Relaxed structures: Pm-3m LaPd3(100) on P-3m1 La2O2Se(01-11)

4 cells of LaPd3(100) on 2 of La2O2Se(01-11), with [010] along [2-1-10]; the film is strained by −2.6% and −4.7% in the plane and +3.4% along its normal. The learned potential PET-MAD placed the film on the substrate, for up to three pairs of terminations. DFT then relaxed up to 6 Å on each side of the interface, with the rest of the substrate held and the rest of the film rigid, and the same atoms of each slab alone.

The interface (36 La, 24 O, 36 Pd and 12 Se atoms), relaxed in r2SCAN+rVV10:
108
Lattice="4.074 0 0 0 15.9508 0 0 0 43.2" pbc="T T F"
O 4.071 3.3 6.61
O 2.034 11.276 6.61
La 2.031 2.239 7.134
Se 2.035 7.755 7.095
La 4.068 10.214 7.134
Se 4.072 15.73 7.095
La 4.072 5.404 7.52
La 2.035 13.379 7.52
O 2.037 4.385 8.288
O 4.074 12.36 8.288
O 2.035 1.717 9.478
O 4.072 9.692 9.478
La 4.07 0.635 10.231
La 2.033 8.611 10.231
Se 4.072 6.25 10.425
Se 2.035 14.226 10.425
La 2.036 3.863 10.592
La 4.073 11.839 10.592
O 0 2.789 11.316
O 2.037 10.765 11.316
O 0 0.161 12.643
O 2.037 8.137 12.643
La 0 7.051 13.418
La 2.037 15.027 13.418
Se 2.037 4.683 13.561
Se 0 12.658 13.561
La 0 2.314 13.704
La 2.037 10.289 13.704
O 2.037 1.228 14.48
O 0 9.204 14.48
O 0 6.576 15.807
O 2.037 14.551 15.807
La 2.037 5.49 16.583
La 0 13.466 16.583
Se 0 3.122 16.726
Se 2.037 11.097 16.726
La 2.037 0.753 16.869
La 0 8.728 16.869
O 2.037 7.643 17.644
O 0 15.618 17.644
O 2.027 5.032 18.959
O 0.008 13.008 18.959
La 4.062 3.935 19.729
La 2.047 11.91 19.728
Se 2.033 1.554 19.905
Se 0.002 9.53 19.905
La 2.025 7.181 20.027
La 0.009 15.156 20.027
O 4.061 6.149 20.766
O 2.047 14.124 20.767
O 4.032 3.428 22.016
O 2.074 11.404 22.016
La 1.995 2.462 22.893
La 0.037 10.436 22.893
La 4.012 5.622 23.131
La 2.095 13.596 23.13
Se 0.017 0.085 23.413
Se 2.014 8.062 23.411
O 1.973 4.641 23.585
O 0.059 12.616 23.585
Pd 0.973 1.181 25.583
Pd 1.036 9.151 25.583
Pd 3.127 7.122 25.687
Pd 2.957 15.101 25.686
Pd 3.09 3.075 25.765
Pd 1.132 5.012 25.8
Pd 2.992 11.048 25.762
Pd 0.875 12.989 25.795
La 3.06 1.027 27.776
La 3.055 5.017 27.849
La 3.021 9.003 27.775
La 3.026 12.992 27.846
Pd 1.026 2.999 27.879
Pd 0.991 7.013 27.871
Pd 0.981 10.976 27.876
Pd 1.016 14.988 27.869
Pd 1.007 1.026 29.989
Pd 3.045 3.017 30.015
Pd 1.006 5.024 30.023
Pd 3.037 7.025 30.012
Pd 0.999 9.002 29.989
Pd 3.035 10.993 30.014
Pd 1.001 12.999 30.022
Pd 3.043 14.999 30.011
La 3.04 1.037 32.16
Pd 1.002 3.031 32.162
La 3.04 5.024 32.16
Pd 1.002 7.019 32.162
La 3.04 9.012 32.16
Pd 1.002 11.007 32.162
La 3.04 13 32.16
Pd 1.002 14.994 32.162
Pd 1.005 1.037 34.337
Pd 1.005 5.024 34.337
Pd 1.005 9.012 34.337
Pd 1.005 13 34.337
Pd 3.042 3.031 34.354
Pd 3.042 7.018 34.354
Pd 3.042 11.006 34.354
Pd 3.042 14.994 34.354
Pd 1.002 3.029 36.256
Pd 1.002 7.017 36.256
Pd 1.002 11.005 36.256
Pd 1.002 14.992 36.256
La 3.039 1.039 36.673
La 3.039 5.027 36.673
La 3.039 9.014 36.673
La 3.039 13.002 36.673

The strained slab of Pm-3m LaPd3(100) alone (12 La and 36 Pd atoms), relaxed in r2SCAN+rVV10:
48
Lattice="4.074 0 0 0 15.9508 0 0 0 24" pbc="T T F"
Pd 1 1.052 6.527
Pd 3.037 3.046 6.506
Pd 1 5.04 6.527
Pd 3.037 7.034 6.506
Pd 1 9.027 6.527
Pd 3.037 11.021 6.506
Pd 1 13.015 6.527
Pd 3.037 15.009 6.506
La 3.038 1.052 8.564
La 3.038 5.04 8.564
La 3.038 9.027 8.564
La 3.038 13.015 8.564
Pd 1.001 3.046 8.66
Pd 1.001 7.034 8.66
Pd 1.001 11.021 8.66
Pd 1.001 15.009 8.66
Pd 1.002 1.053 10.779
Pd 3.038 3.046 10.79
Pd 1.002 5.04 10.779
Pd 3.038 7.034 10.79
Pd 1.002 9.028 10.779
Pd 3.038 11.022 10.79
Pd 1.002 13.015 10.779
Pd 3.038 15.009 10.79
La 3.04 1.053 12.927
Pd 1.002 3.047 12.929
La 3.04 5.04 12.927
Pd 1.002 7.035 12.929
La 3.04 9.028 12.927
Pd 1.002 11.022 12.929
La 3.04 13.016 12.927
Pd 1.002 15.01 12.929
Pd 1.004 1.052 15.104
Pd 3.041 3.046 15.121
Pd 1.004 5.04 15.104
Pd 3.041 7.034 15.121
Pd 1.004 9.028 15.104
Pd 3.041 11.022 15.121
Pd 1.004 13.015 15.104
Pd 3.041 15.01 15.121
Pd 1.002 3.045 17.023
Pd 1.002 7.032 17.023
Pd 1.002 11.02 17.023
Pd 1.002 15.008 17.023
La 3.039 1.055 17.441
La 3.039 5.042 17.441
La 3.039 9.03 17.441
La 3.039 13.018 17.441

The interface (36 La, 24 O, 36 Pd and 12 Se atoms), relaxed in r2SCAN+rVV10:
108
Lattice="4.074 0 0 0 15.9508 0 0 0 44.8" pbc="T T F"
O 4.071 3.3 7.205
O 2.034 11.276 7.205
La 2.031 2.239 7.729
Se 2.035 7.755 7.689
La 4.068 10.214 7.729
Se 4.072 15.73 7.689
La 4.072 5.404 8.115
La 2.035 13.379 8.115
O 2.037 4.385 8.883
O 4.074 12.36 8.883
O 2.035 1.717 10.072
O 4.072 9.692 10.072
La 4.07 0.635 10.825
La 2.033 8.611 10.825
Se 4.072 6.25 11.02
Se 2.035 14.226 11.02
La 2.036 3.863 11.187
La 4.073 11.839 11.187
O 0 2.789 11.91
O 2.037 10.765 11.91
O 0 0.161 13.237
O 2.037 8.137 13.237
La 0 7.051 14.013
La 2.037 15.027 14.013
Se 2.037 4.683 14.156
Se 0 12.658 14.156
La 0 2.314 14.299
La 2.037 10.289 14.299
O 2.037 1.228 15.075
O 0 9.204 15.075
O 0 6.576 16.401
O 2.037 14.551 16.401
La 2.037 5.49 17.177
La 0 13.466 17.177
Se 0 3.122 17.32
Se 2.037 11.097 17.32
La 2.037 0.753 17.463
La 0 8.728 17.463
O 2.037 7.643 18.239
O 0 15.618 18.239
O 2.077 5.016 19.557
O 4.038 12.992 19.557
La 0.039 3.928 20.319
La 2.004 11.905 20.319
Se 2.04 1.56 20.493
Se 0.002 9.535 20.493
La 2.086 7.174 20.63
La 4.03 15.149 20.63
O 0.068 6.097 21.393
O 1.975 14.072 21.393
O 0.134 3.437 22.666
O 1.914 11.412 22.666
La 2.063 2.399 23.484
La 4.058 10.374 23.483
Se 3.957 0.003 23.71
La 0.237 5.594 23.748
Se 2.165 7.978 23.713
La 1.813 13.57 23.751
O 2.29 4.542 24.426
O 3.835 12.518 24.426
La 3.207 0.226 26.724
La 2.947 8.203 26.725
La 2.863 4.238 26.801
La 3.286 12.215 26.802
Pd 1.016 2.221 27.132
Pd 1.065 10.198 27.132
Pd 0.872 6.231 27.286
Pd 1.206 14.206 27.285
Pd 1.075 0.272 29.135
Pd 3.064 2.225 29.105
Pd 1.008 8.248 29.134
Pd 3.092 10.2 29.105
Pd 0.981 4.2 29.155
Pd 2.986 6.231 29.166
Pd 1.101 12.175 29.157
Pd 3.169 14.207 29.166
La 3.088 0.246 31.281
Pd 1.038 2.235 31.301
La 3.061 4.225 31.286
Pd 1.022 6.225 31.302
La 3.07 8.221 31.281
Pd 1.047 10.21 31.301
La 3.097 12.2 31.287
Pd 1.063 14.201 31.302
Pd 1.042 0.243 33.445
Pd 3.08 2.236 33.444
Pd 1.042 4.231 33.445
Pd 3.08 6.224 33.444
Pd 1.042 8.218 33.445
Pd 3.08 10.211 33.444
Pd 1.042 12.206 33.445
Pd 3.08 14.199 33.444
Pd 1.041 2.236 35.566
Pd 1.041 6.224 35.566
Pd 1.041 10.211 35.566
Pd 1.041 14.199 35.566
La 3.078 0.241 35.664
La 3.078 4.228 35.664
La 3.078 8.216 35.664
La 3.078 12.204 35.664
Pd 1.039 0.241 37.679
Pd 3.076 2.234 37.687
Pd 1.039 4.229 37.679
Pd 3.076 6.222 37.687
Pd 1.039 8.216 37.679
Pd 3.076 10.21 37.687
Pd 1.039 12.204 37.679
Pd 3.076 14.197 37.687

The strained slab of Pm-3m LaPd3(100) alone (12 La and 36 Pd atoms), relaxed in r2SCAN+rVV10:
48
Lattice="4.074 0 0 0 15.9508 0 0 0 24" pbc="T T F"
La 3.089 0.255 6.519
La 3.088 4.243 6.52
La 3.088 8.23 6.519
La 3.089 12.218 6.52
Pd 1.052 2.248 7.002
Pd 1.052 6.236 7.002
Pd 1.052 10.223 7.002
Pd 1.051 14.211 7.002
Pd 1.052 0.254 8.891
Pd 3.089 2.248 8.874
Pd 1.052 4.242 8.891
Pd 3.089 6.236 8.874
Pd 1.052 8.23 8.891
Pd 3.089 10.223 8.874
Pd 1.052 12.217 8.891
Pd 3.089 14.211 8.874
La 3.089 0.254 11.048
Pd 1.052 2.248 11.043
La 3.089 4.242 11.048
Pd 1.052 6.236 11.043
La 3.089 8.23 11.048
Pd 1.052 10.224 11.043
La 3.089 12.217 11.048
Pd 1.052 14.211 11.043
Pd 1.052 0.255 13.199
Pd 3.091 2.248 13.197
Pd 1.052 4.243 13.199
Pd 3.091 6.236 13.197
Pd 1.052 8.23 13.199
Pd 3.091 10.223 13.197
Pd 1.052 12.218 13.199
Pd 3.091 14.211 13.197
Pd 1.051 2.248 15.319
Pd 1.051 6.236 15.319
Pd 1.051 10.224 15.319
Pd 1.051 14.211 15.319
La 3.088 0.253 15.418
La 3.088 4.241 15.418
La 3.088 8.228 15.418
La 3.088 12.216 15.418
Pd 1.049 0.253 17.433
Pd 3.086 2.246 17.441
Pd 1.049 4.241 17.433
Pd 3.086 6.234 17.441
Pd 1.049 8.228 17.433
Pd 3.086 10.222 17.441
Pd 1.049 12.216 17.433
Pd 3.086 14.209 17.441
